Relaxed structures: R-3m LiRhO2(0001) on Fm-3m MgS(100)

10 cells of LiRhO2(0001) on 6 of MgS(100), with [5-4-10] along [01-3]; the film is strained by +2.4% and −1.4% in the plane and −0.4% along its normal. The learned potential PET-MAD placed the film on the substrate, for up to three pairs of terminations. DFT then relaxed up to 6 Å on each side of the interface, with the rest of the substrate held and the rest of the film rigid, and the same atoms of each slab alone.

The interface (40 Li, 42 Mg, 80 O, 40 Rh and 42 S atoms), relaxed in r2SCAN+rVV10:
244
Lattice="3.6629 7.3259 0 -7.3259 7.3259 0 0 0 50.4" pbc="T T F"
S -1.833 5.491 7.39
S 1.83 5.491 7.39
S -5.496 9.153 7.39
S -1.833 9.153 7.39
S 1.83 9.153 7.39
S -1.833 12.816 7.39
Mg -0.003 3.662 7.573
Mg -3.666 7.325 7.573
Mg -0.003 7.325 7.573
Mg 3.66 7.325 7.573
Mg -3.666 10.988 7.573
Mg -0.003 10.988 7.573
Mg -1.832 5.494 10.001
Mg 1.831 5.494 10.001
Mg -5.495 9.156 10.001
Mg -1.832 9.156 10.001
Mg 1.831 9.156 10.001
Mg -1.832 12.819 10.001
S -0.001 3.66 10.081
S -3.664 7.323 10.081
S -0.001 7.323 10.081
S 3.662 7.323 10.081
S -3.664 10.986 10.081
S -0.001 10.986 10.081
Mg 0 0 12.645
S -1.831 1.832 12.645
Mg -3.663 3.663 12.645
Mg 0 3.663 12.645
S -5.494 5.494 12.645
S -1.831 5.494 12.645
S 1.832 5.494 12.645
Mg -3.663 7.326 12.645
Mg 0 7.326 12.645
S -5.494 9.157 12.645
S -1.832 9.157 12.645
Mg -3.663 10.989 12.645
S 0 0 15.235
Mg -1.831 1.832 15.235
S -3.663 3.663 15.235
S 0 3.663 15.235
Mg -5.494 5.494 15.235
Mg -1.831 5.494 15.235
Mg 1.832 5.494 15.235
S -3.663 7.326 15.235
S 0 7.326 15.235
Mg -5.494 9.157 15.235
Mg -1.832 9.157 15.235
S -3.663 10.989 15.235
Mg 0 0 17.825
S -1.831 1.832 17.825
Mg -3.663 3.663 17.825
Mg 0 3.663 17.825
S -5.494 5.494 17.825
S -1.831 5.494 17.825
S 1.832 5.494 17.825
Mg -3.663 7.326 17.825
Mg 0 7.326 17.825
S -5.494 9.157 17.825
S -1.832 9.157 17.825
Mg -3.663 10.989 17.825
S -0.013 3.667 20.349
S -3.666 3.668 20.404
Mg 1.82 5.508 20.419
S 3.657 7.322 20.365
Mg -5.499 9.136 20.427
S -3.671 10.97 20.406
Mg -1.882 5.47 20.479
S -3.656 7.327 20.46
S -0.025 7.323 20.466
Mg -1.787 9.193 20.487
Mg 1.765 9.197 20.461
Mg -1.795 12.766 20.462
Mg 0.037 3.678 22.757
Mg 3.601 7.3 22.795
Mg -3.764 10.998 22.883
S 1.823 5.486 23.02
Mg -3.771 7.314 22.966
Mg 0.122 7.37 23.014
S -1.783 1.867 23.118
S -5.56 9.145 23.052
S -1.883 12.79 23.112
S -1.8 5.497 23.197
S -1.864 9.141 23.179
Mg 0.014 10.955 24.03
Li -0.094 1.653 25.233
Li -0.888 4.659 25.343
Li -1.704 7.411 25.266
Li -2.4 10.203 25.318
Li -2.945 13.231 25.267
O -0.601 10.828 25.978
O -1.309 2.868 26.147
O 3.133 7.199 26.068
O 0.048 7.85 26.107
O -3.52 11.546 26.082
O 0.764 4.973 26.236
O -5.018 6.478 26.241
O -2.858 8.615 26.211
O -2.101 5.774 26.265
O -5.82 9.397 26.282
Rh 1.793 8.414 27.13
Rh -2.61 4.035 27.224
Rh 2.526 5.483 27.157
Rh -1.123 9.136 27.19
Rh -4.095 9.889 27.239
Rh -1.845 12.075 27.199
Rh 0.318 3.315 27.306
Rh -0.401 6.24 27.287
Rh -3.362 6.968 27.302
Rh -6.262 7.694 27.27
O 1.354 6.753 28.241
O 0.574 9.631 28.221
O -0.257 1.578 28.311
O -3.86 5.235 28.319
O -1.635 7.537 28.343
O -2.353 10.382 28.27
O -5.275 11.178 28.31
O -3.106 13.251 28.269
O -0.988 4.546 28.371
O -4.588 8.238 28.365
Li -1.385 2.788 29.54
Li 2.979 7.231 29.514
Li 0.058 7.936 29.548
Li -0.693 10.856 29.54
Li -3.592 11.62 29.519
Li 0.833 4.975 29.575
Li -2.126 5.688 29.585
Li -5.062 6.442 29.569
Li -2.848 8.68 29.55
Li -5.764 9.363 29.584
O 0.352 3.255 30.806
O -2.579 3.988 30.806
O 2.549 5.453 30.806
O -0.381 6.185 30.806
O -3.311 6.918 30.806
O -6.242 7.651 30.806
O 1.817 8.383 30.806
O -1.114 9.116 30.806
O -4.044 9.848 30.806
O -1.846 12.046 30.806
Rh -0.156 1.564 31.882
Rh -0.888 4.494 31.882
Rh -3.819 5.227 31.882
Rh 1.31 6.692 31.882
Rh -1.621 7.425 31.882
Rh -4.551 8.157 31.882
Rh 0.577 9.622 31.882
Rh -2.353 10.355 31.882
Rh -5.284 11.088 31.882
Rh -3.086 13.285 31.882
O -1.395 2.803 32.959
O 0.803 5.001 32.959
O -2.127 5.734 32.959
O -5.058 6.466 32.959
O 3.001 7.199 32.959
O 0.07 7.931 32.959
O -2.86 8.664 32.959
O -5.79 9.396 32.959
O -0.662 10.862 32.959
O -3.593 11.594 32.959
Li 0.332 3.273 34.203
Li -2.598 4.006 34.203
Li 2.53 5.471 34.203
Li -0.4 6.204 34.203
Li -3.331 6.936 34.203
Li -6.261 7.669 34.203
Li 1.797 8.402 34.203
Li -1.133 9.134 34.203
Li -4.063 9.867 34.203
Li -1.866 12.065 34.203
O -0.137 1.546 35.447
O -0.869 4.476 35.447
O -3.8 5.209 35.447
O 1.328 6.674 35.447
O -1.602 7.406 35.447
O -4.532 8.139 35.447
O 0.596 9.604 35.447
O -2.335 10.337 35.447
O -5.265 11.069 35.447
O -3.067 13.267 35.447
Rh -1.377 2.785 36.523
Rh 0.821 4.983 36.523
Rh -2.109 5.715 36.523
Rh -5.04 6.448 36.523
Rh 3.019 7.18 36.523
Rh 0.088 7.913 36.523
Rh -2.842 8.646 36.523
Rh -5.772 9.378 36.523
Rh -0.644 10.843 36.523
Rh -3.575 11.576 36.523
O 0.315 3.292 37.6
O -2.616 4.024 37.6
O 2.512 5.489 37.6
O -0.418 6.222 37.6
O -3.348 6.955 37.6
O -6.279 7.687 37.6
O 1.78 8.42 37.6
O -1.151 9.152 37.6
O -4.081 9.885 37.6
O -1.883 12.083 37.6
Li -0.144 1.549 38.836
Li -0.877 4.479 38.836
Li -3.807 5.229 38.815
Li 1.321 6.694 38.815
Li -1.609 7.41 38.836
Li -4.54 8.159 38.815
Li 0.588 9.624 38.815
Li -2.342 10.34 38.836
Li -5.272 11.089 38.815
Li -3.074 13.27 38.836
O -1.306 2.757 40.046
O -2.039 5.688 40.046
O 3.089 7.153 40.046
O -2.772 8.618 40.046
O -3.504 11.548 40.046
O 0.82 4.931 40.079
O -5.041 6.397 40.079
O 0.087 7.862 40.079
O -5.774 9.327 40.079
O -0.646 10.792 40.079
Rh -2.592 3.985 41.099
Rh 2.536 5.45 41.099
Rh -3.325 6.915 41.099
Rh 1.803 8.38 41.099
Rh -4.058 9.846 41.099
Rh 0.357 3.254 41.176
Rh -0.375 6.184 41.176
Rh -6.236 7.65 41.176
Rh -1.108 9.115 41.176
Rh -1.84 12.045 41.176
O -3.78 5.236 42.183
O 1.348 6.702 42.183
O -4.513 8.167 42.183
O 0.615 9.632 42.183
O -5.246 11.097 42.183
O -0.206 1.54 42.257
O -0.939 4.47 42.257
O -1.671 7.401 42.257
O -2.404 10.331 42.257
O -3.136 13.261 42.257
Li -1.424 2.776 43.025
Li -2.157 5.706 43.025
Li 2.971 7.171 43.025
Li -2.889 8.636 43.025
Li -3.622 11.567 43.025

The strained slab of R-3m LiRhO2(0001) alone (40 Li, 80 O and 40 Rh atoms), relaxed in r2SCAN+rVV10:
160
Lattice="3.6629 7.3259 0 -7.3259 7.3259 0 0 0 30.72" pbc="T T F"
Li -0.164 1.572 6.509
Li -0.897 4.502 6.509
Li -1.629 7.432 6.509
Li -2.363 10.363 6.509
Li -3.095 13.293 6.509
O -1.372 2.809 7.293
O -2.105 5.74 7.294
O 3.023 7.205 7.293
O -2.838 8.67 7.294
O -3.57 11.6 7.294
O 0.739 4.976 7.364
O -5.121 6.441 7.364
O 0.007 7.907 7.364
O -5.854 9.372 7.364
O -0.726 10.837 7.364
Rh 0.282 3.298 8.429
Rh -2.67 4.027 8.374
Rh 2.458 5.492 8.374
Rh -0.451 6.229 8.429
Rh -3.403 6.957 8.374
Rh -6.311 7.694 8.429
Rh 1.725 8.422 8.374
Rh -1.183 9.159 8.429
Rh -4.136 9.888 8.374
Rh -1.916 12.089 8.429
O -0.264 1.598 9.488
O -0.997 4.528 9.488
O -3.87 5.278 9.461
O 1.259 6.744 9.461
O -1.729 7.459 9.489
O -4.602 8.209 9.461
O 0.526 9.674 9.461
O -2.462 10.389 9.488
O -5.335 11.139 9.461
O -3.195 13.319 9.488
Li -1.434 2.803 10.704
Li 0.761 4.974 10.734
Li -2.166 5.734 10.705
Li -5.1 6.441 10.734
Li 2.959 7.201 10.703
Li 0.022 7.904 10.733
Li -2.898 8.667 10.704
Li -5.832 9.368 10.734
Li -0.704 10.839 10.732
Li -3.632 11.598 10.704
O 0.306 3.249 11.965
O -2.624 3.982 11.965
O 2.504 5.447 11.965
O -0.426 6.179 11.965
O -3.357 6.912 11.965
O -6.287 7.645 11.965
O 1.772 8.377 11.965
O -1.159 9.11 11.965
O -4.089 9.842 11.965
O -1.891 12.04 11.965
Rh -0.201 1.558 13.041
Rh -0.934 4.488 13.041
Rh -3.864 5.221 13.041
Rh 1.264 6.686 13.041
Rh -1.666 7.419 13.041
Rh -4.597 8.151 13.041
Rh 0.532 9.617 13.041
Rh -2.399 10.349 13.041
Rh -5.329 11.082 13.041
Rh -3.131 13.279 13.041
O -1.44 2.797 14.118
O 0.758 4.995 14.118
O -2.173 5.728 14.118
O -5.103 6.46 14.118
O 2.956 7.193 14.118
O 0.025 7.925 14.118
O -2.905 8.658 14.118
O -5.835 9.391 14.118
O -0.707 10.856 14.118
O -3.638 11.588 14.118
Li 0.287 3.268 15.361
Li -2.643 4 15.361
Li 2.485 5.465 15.361
Li -0.446 6.198 15.361
Li -3.376 6.931 15.361
Li -6.306 7.663 15.361
Li 1.752 8.396 15.361
Li -1.178 9.128 15.361
Li -4.109 9.861 15.361
Li -1.911 12.059 15.361
O -0.182 1.54 16.605
O -0.915 4.47 16.605
O -3.845 5.203 16.605
O 1.283 6.668 16.605
O -1.647 7.401 16.605
O -4.578 8.133 16.605
O 0.551 9.598 16.605
O -2.38 10.331 16.605
O -5.31 11.063 16.605
O -3.112 13.261 16.605
Rh -1.422 2.779 17.681
Rh 0.776 4.977 17.681
Rh -2.155 5.709 17.681
Rh -5.085 6.442 17.681
Rh 2.974 7.175 17.681
Rh 0.043 7.907 17.681
Rh -2.887 8.64 17.681
Rh -5.817 9.372 17.681
Rh -0.689 10.838 17.681
Rh -3.62 11.57 17.681
O 0.269 3.286 18.759
O -2.661 4.018 18.759
O 2.467 5.483 18.759
O -0.463 6.216 18.759
O -3.394 6.949 18.759
O -6.324 7.681 18.759
O 1.735 8.414 18.759
O -1.196 9.146 18.759
O -4.126 9.879 18.759
O -1.928 12.077 18.759
Li -0.189 1.543 19.994
Li -0.922 4.473 19.994
Li -3.852 5.223 19.973
Li 1.276 6.688 19.973
Li -1.654 7.404 19.994
Li -4.585 8.153 19.973
Li 0.543 9.618 19.973
Li -2.387 10.334 19.994
Li -5.318 11.083 19.973
Li -3.12 13.264 19.994
O -1.352 2.751 21.204
O 0.774 4.926 21.238
O -2.084 5.682 21.204
O -5.086 6.391 21.238
O 3.044 7.147 21.204
O 0.042 7.856 21.238
O -2.817 8.612 21.204
O -5.819 9.321 21.238
O -0.691 10.786 21.238
O -3.549 11.542 21.204
Rh 0.312 3.248 22.335
Rh -2.638 3.979 22.258
Rh 2.49 5.444 22.258
Rh -0.42 6.178 22.335
Rh -3.37 6.909 22.258
Rh -6.281 7.644 22.335
Rh 1.758 8.375 22.258
Rh -1.153 9.109 22.335
Rh -4.103 9.84 22.258
Rh -1.886 12.039 22.335
O -3.826 5.231 23.342
O 1.302 6.696 23.342
O -4.558 8.161 23.342
O 0.57 9.626 23.342
O -5.291 11.091 23.342
O -0.251 1.534 23.416
O -0.984 4.464 23.416
O -1.717 7.395 23.416
O -2.449 10.325 23.416
O -3.182 13.255 23.416
Li -1.47 2.77 24.184
Li -2.202 5.7 24.184
Li 2.926 7.165 24.184
Li -2.935 8.63 24.184
Li -3.667 11.561 24.184
